Relaxed surfaces of Gd3CuO6 (Cmc21)

Miller indices refer to the conventional cell with roughly a = 9.0 Å, b = 11.2 Å, c = 5.5 Å. A slab's termination, or an adsorbate's site, needn't be the most stable one. Unless it was free, the lattice is the bulk crystal's, which may come from another functional.

A (221) slab (8 Cu, 24 Gd and 48 O atoms, net moment 158 μB), relaxed in r2SCAN with the first 31 atoms held:
80
Lattice="7.1526 0 0 1.5755 13.0658 0 0 0 27.0075" pbc="T T F"
O 5.581 11.282 11.397
O 7.961 7.777 11.53
O 2.809 11.027 11.76
O 0.342 1.076 12
Cu 5.999 2.242 12.055
O 2.342 4.142 12.114
Gd 6.088 8.949 12.052
Gd 7.942 12.076 12.274
O 4.722 0.857 12.387
Gd 7.821 5.69 12.51
Gd 2.362 1.991 12.726
Gd 2.483 8.8 12.758
Cu 4.305 11.577 12.79
O 6.248 3.906 12.87
Gd 4.215 5.117 12.948
O 5.766 6.901 13.121
O 7.71 10.005 13.175
O 2.594 6.584 13.419
O 4.538 9.872 13.589
O 4.056 13.029 13.942
O 4.006 2.886 14.346
O 7.961 12.447 14.48
O 1.233 2.631 14.71
O 7.495 5.746 14.95
Gd 4.513 0.554 15.002
Cu 5.999 6.912 15.004
O 2.342 8.812 15.063
Gd 6.367 3.68 15.223
O 4.722 5.527 15.336
Gd 7.821 10.36 15.459
Gd 2.362 6.661 15.676
O 4.219 1.932 7.881
O 4.113 3.199 8.017
O 0.81 3.066 8.669
O 5.855 6.494 8.672
O 2.716 6.456 9.022
Gd 6.164 4.28 9.18
O 1.696 9.694 9.207
O 3.942 12.508 9.188
Gd 7.873 7.521 9.354
Gd 0.746 1.056 9.609
Cu 4.387 6.862 9.747
O 6.232 9.242 9.672
Cu 7.327 10.659 9.663
Gd 2.435 4.209 9.814
Gd 3.761 10.389 9.802
O 7.824 12.413 9.877
Gd 4.171 0.424 10.056
O 5.761 2.203 10.188
O 7.71 5.316 10.293
O 2.617 1.924 10.51
O 4.535 5.124 10.628
O 4 8.351 10.979
Gd 0.916 0.491 15.74
Cu 2.756 3.276 15.69
Gd 4.262 9.834 15.83
O 6.273 8.587 16.014
O 6.129 1.616 16.234
O 5.866 11.483 16.2
O 2.568 11.318 16.416
O 2.967 1.453 16.554
O 2.414 4.612 17.018
O 3.887 7.464 17.311
O 6.419 4.119 17.383
O 1.312 7.247 17.801
Cu 5.919 12.394 17.777
Gd 4.564 5.217 17.863
Cu 2.608 8.501 18.101
O 0.813 0.471 18.218
Gd 6.383 8.355 18.214
O 4.038 9.724 18.343
Gd 6.175 2.032 18.502
O 8.314 9.69 18.513
Gd 0.776 5.072 18.567
Gd 2.565 11.387 18.552
Gd 2.694 1.904 18.727
O 4.318 3.363 18.985
O 6.112 6.393 19.001
O 4.463 0.501 19.114
O 0.866 3.08 19.435

A (110) slab (4 Cu, 12 Gd and 24 O atoms, net moment 76 μB), relaxed in r2SCAN:
40
Lattice="5.5235 0 0 0 7.1526 0 0 0 28.7609" pbc="T T F"
O 1.452 2.781 7.876
Gd 2.348 0.771 8.154
O 1.463 5.962 8.192
Cu 2.287 4.321 8.628
O 4.068 4.608 9.045
O 4.029 0.821 9.474
Gd 5.328 2.742 9.526
O 1.236 0.99 9.98
Gd 0.004 6.195 10.109
O 1.341 4.206 10.31
O 4.172 2.901 11.52
Gd 2.797 0.898 11.652
O 4.048 6.16 11.878
O 1.286 6.357 12.101
Gd 2.569 4.506 12.254
O 1.509 2.476 12.877
Cu 5.187 2.706 13.111
O 4.151 1.218 13.683
Gd 5.328 6.345 13.765
O 4.19 4.011 14.084
O 1.429 4.717 14.676
Gd 2.566 2.383 14.996
O 1.389 0.358 15.077
Cu 2.425 6.022 15.65
O 4.271 6.252 15.884
Gd 5.331 4.222 16.507
O 4.048 2.371 16.66
O 1.287 2.568 16.883
Gd 0.035 0.678 17.109
O 1.411 5.827 17.241
O 4.103 4.523 18.451
Gd 2.766 2.533 18.652
O 3.997 0.585 18.781
Gd 2.566 5.986 19.235
O 1.267 0.754 19.287
O 1.306 4.12 19.716
Cu 5.049 4.407 20.133
Gd 5.109 0.805 20.607
O 4.225 2.766 20.568
O 4.213 5.947 20.885

A (221) slab (8 Cu, 24 Gd and 48 O atoms, net moment 154 μB), relaxed in r2SCAN with the first 34 atoms held:
80
Lattice="7.1526 0 0 1.5755 13.0658 0 0 0 26.7739" pbc="T T F"
O 7.495 5.746 11.243
Gd 4.513 0.554 11.295
Cu 5.999 6.912 11.298
O 2.342 8.812 11.357
Gd 6.367 3.68 11.517
O 4.722 5.527 11.63
Gd 7.821 10.36 11.752
Gd 0.907 0.404 12.001
Cu 2.729 3.182 12.033
Gd 2.362 6.661 11.969
O 6.248 8.577 12.113
Gd 4.215 9.787 12.191
O 6.134 1.609 12.418
O 5.766 11.571 12.364
O 2.594 11.255 12.662
O 2.962 1.476 12.832
O 2.48 4.633 13.185
O 4.006 7.557 13.589
O 6.386 4.051 13.723
O 1.233 7.301 13.953
Gd 4.513 5.224 14.245
O 7.495 10.416 14.193
Cu 5.999 11.583 14.247
O 0.767 0.416 14.306
Gd 6.367 8.35 14.466
O 4.722 10.198 14.579
Gd 6.245 1.965 14.702
Gd 2.362 11.331 14.919
Gd 0.907 5.074 14.951
Cu 2.729 7.852 14.982
O 4.672 0.181 15.063
Gd 2.64 1.391 15.141
O 4.191 3.176 15.313
O 6.134 6.279 15.367
O 8.002 7.747 7.887
O 5.88 11.149 7.888
O 2.716 11.104 8.23
O 7.16 1.371 8.353
O 2.407 4.136 8.404
Gd 6.215 8.973 8.452
Gd 7.878 12.214 8.58
O 4.665 0.805 8.918
Gd 0.783 5.722 8.858
Gd 2.071 2.004 8.989
Cu 5.68 2.276 9.011
Cu 4.394 11.536 8.97
O 6.342 4.009 9.055
Gd 2.434 8.901 9.098
Gd 4.223 5.046 9.342
O 5.744 6.867 9.368
O 7.72 9.971 9.546
O 2.666 6.608 9.725
O 4.531 9.779 9.835
O 3.963 13.024 10.148
O 4.381 2.896 10.326
O 7.954 12.428 10.76
O 1.269 2.613 10.933
O 0.993 2.858 15.609
O 2.903 6.142 15.759
O 2.449 9.286 16.141
O 4.003 12.276 16.55
O 6.391 8.732 16.625
O 8.315 11.997 16.808
O 5.91 2.009 17.198
Cu 4.424 3.253 17.217
Gd 4.514 9.828 17.339
O 3.106 1.866 17.429
Gd 6.282 13.025 17.364
O 0.825 4.961 17.452
Gd 6.216 6.649 17.643
Gd 0.848 2.757 17.758
Gd 7.988 9.754 17.868
Cu 2.663 12.376 17.919
O 4.527 4.905 17.977
Gd 2.691 6.362 17.989
O 4.331 7.79 18.206
O 6.159 11.026 18.256
O 0.932 7.62 18.532
O 2.814 10.715 18.652
O 0.817 0.753 18.837

A (201) slab (6 Cu, 18 Gd and 36 O atoms, net moment 120 μB), relaxed in r2SCAN with the first 22 atoms held:
60
Lattice="9.0371 0 0 2.1291 8.7827 0 0 0 25.8453" pbc="T T F"
O 4.49 0.463 11.21
O 2.761 2.755 11.163
Gd 4.154 4.777 11.482
O 6.412 4.839 11.706
Cu 1.143 3.562 11.788
O 4.608 7.041 11.809
Gd 7.06 7.031 12.037
O 1.948 5.224 12.226
O 9.314 7.531 12.193
Gd 8.112 0.782 12.276
O 1.64 0.706 12.899
O 8.857 2.927 12.946
Gd 3.933 1.584 13.219
O 4.525 3.764 13.442
O 6.241 1.492 13.546
Cu 4.172 7.727 13.524
Gd 6.808 3.877 13.773
O 7.825 5.95 13.929
Gd 10.021 6.372 14.013
O 5.977 8.118 13.962
O 8.422 0.1 14.636
O 3.243 6.591 14.682
O 6.522 5.33 7.958
Gd 7.472 7.395 8.197
O 9.754 7.446 8.231
O 5.958 0.828 8.297
Gd 8.348 0.679 8.6
O 1.501 1.451 8.633
Cu 4.89 5.61 8.759
O 5.234 7.436 8.831
Gd 2.539 3.32 9.023
O 4.88 3.828 9.373
O 3.153 5.603 9.412
Gd 7.285 4.211 9.805
O 9.681 4.129 9.974
O 7.95 6.417 10.048
Cu 5.658 1.247 10.058
O 7.386 1.958 10.286
Gd 10.216 6.499 10.28
Gd 2.274 0.078 10.381
O 2.192 8.55 10.432
Gd 0.615 2.186 15.065
O 2.888 2.276 15.125
Cu 6.75 0.368 15.194
O 1.107 4.496 15.458
Gd 3.597 4.397 15.61
O 7.589 2.717 15.692
O 5.805 4.901 15.684
Gd 6.873 6.946 15.86
O 5.186 0.502 16.043
O 9.219 7.501 16.061
Gd 2.788 7.801 16.562
O 5.002 7.769 16.918
O 1.087 1.144 16.957
Gd 3.357 1.212 16.995
Cu 9.665 5.354 16.995
Gd 6.54 3.628 17.251
O 2.332 5.696 17.303
O 4.393 3.156 17.408
O 7.948 5.365 17.449

A (131) slab (8 Cu, 24 Gd and 48 O atoms, net moment 154 μB), relaxed in r2SCAN with the first 34 atoms held:
80
Lattice="9.0371 0 0 -1.0381 10.4505 0 0 0 26.5139" pbc="T T F"
Gd 4.883 3.295 10.996
Cu -0.796 8.816 11.133
O 3.099 7.473 11.225
Gd 1.728 1.522 11.397
O 8.458 1.841 11.513
O 7.805 7.053 11.683
Gd 5.353 7.279 11.711
Gd 6.586 0.52 12.122
Gd 2.229 5.509 12.072
O 4.021 1.135 12.246
Cu 7.894 3.505 12.231
O 4.512 5.17 12.159
O 0.133 9.882 12.357
Gd 2.393 9.197 12.522
O 4.588 9.081 12.936
O 6.276 2.819 12.987
O 0.18 4.61 12.955
O 1.428 7.326 13.527
O 1.813 2.088 13.697
Gd 8.26 6.55 13.915
O 6.001 6.777 13.871
O 7.513 0.277 14.143
Cu 3.618 1.62 14.052
Gd 5.104 4.777 14.315
O 2.796 5.095 14.432
Gd 0.73 0.083 14.63
O 2.144 10.307 14.602
Gd 0.925 3.775 15.041
Gd 5.605 8.763 14.991
Cu 2.233 6.759 15.15
O 7.888 8.424 15.077
O 7.397 4.39 15.165
O 4.547 2.686 15.275
Gd 6.807 2.001 15.441
O 2.425 9.947 7.743
O 3.015 6.097 7.934
O 8.249 0.345 7.971
Gd 0.371 10.407 8.335
O -0.255 4.171 8.376
Cu 4.671 5.67 8.556
Gd 6.328 8.927 8.654
O 4.405 3.905 8.849
Gd 2.003 4.146 8.836
Cu 4.51 0.19 9.07
O -0.362 8.323 9.103
O 1.183 1.929 9.194
Gd 7.945 2.28 9.156
O 6.025 6.704 9.217
Gd 2.275 7.789 9.188
O 4.249 8.951 9.159
Gd 8.103 5.866 9.662
O 5.764 1.291 9.953
O 1.242 5.876 10.042
O 1.711 10.135 10.214
O 7.07 4.041 10.611
O 6.486 9.321 10.812
O 2.585 3.546 10.95
O 0.644 5.97 15.793
O 3.585 7.867 15.803
O -0.036 1.849 15.877
O 5.928 0.11 16.469
O 5.118 5.318 16.583
O 0.435 10.077 16.703
Cu 6.909 4.844 17.004
Gd 2.665 9.884 16.985
O 1.643 3.554 17.168
O 6.11 8.09 17.247
Gd -0.665 8.235 17.314
O 6.378 3.11 17.48
Gd 4 3.359 17.535
Gd 0.929 1.402 17.833
O 1.67 7.659 17.838
Gd 4.152 7.04 17.857
O 3.137 1.357 18.031
O 7.987 5.943 18.017
Cu 5.713 9.809 18.029
Gd 1.149 5.535 18.07
O 7.452 10.164 18.458
O 4.096 9.164 18.645
O 3.268 5.181 18.687
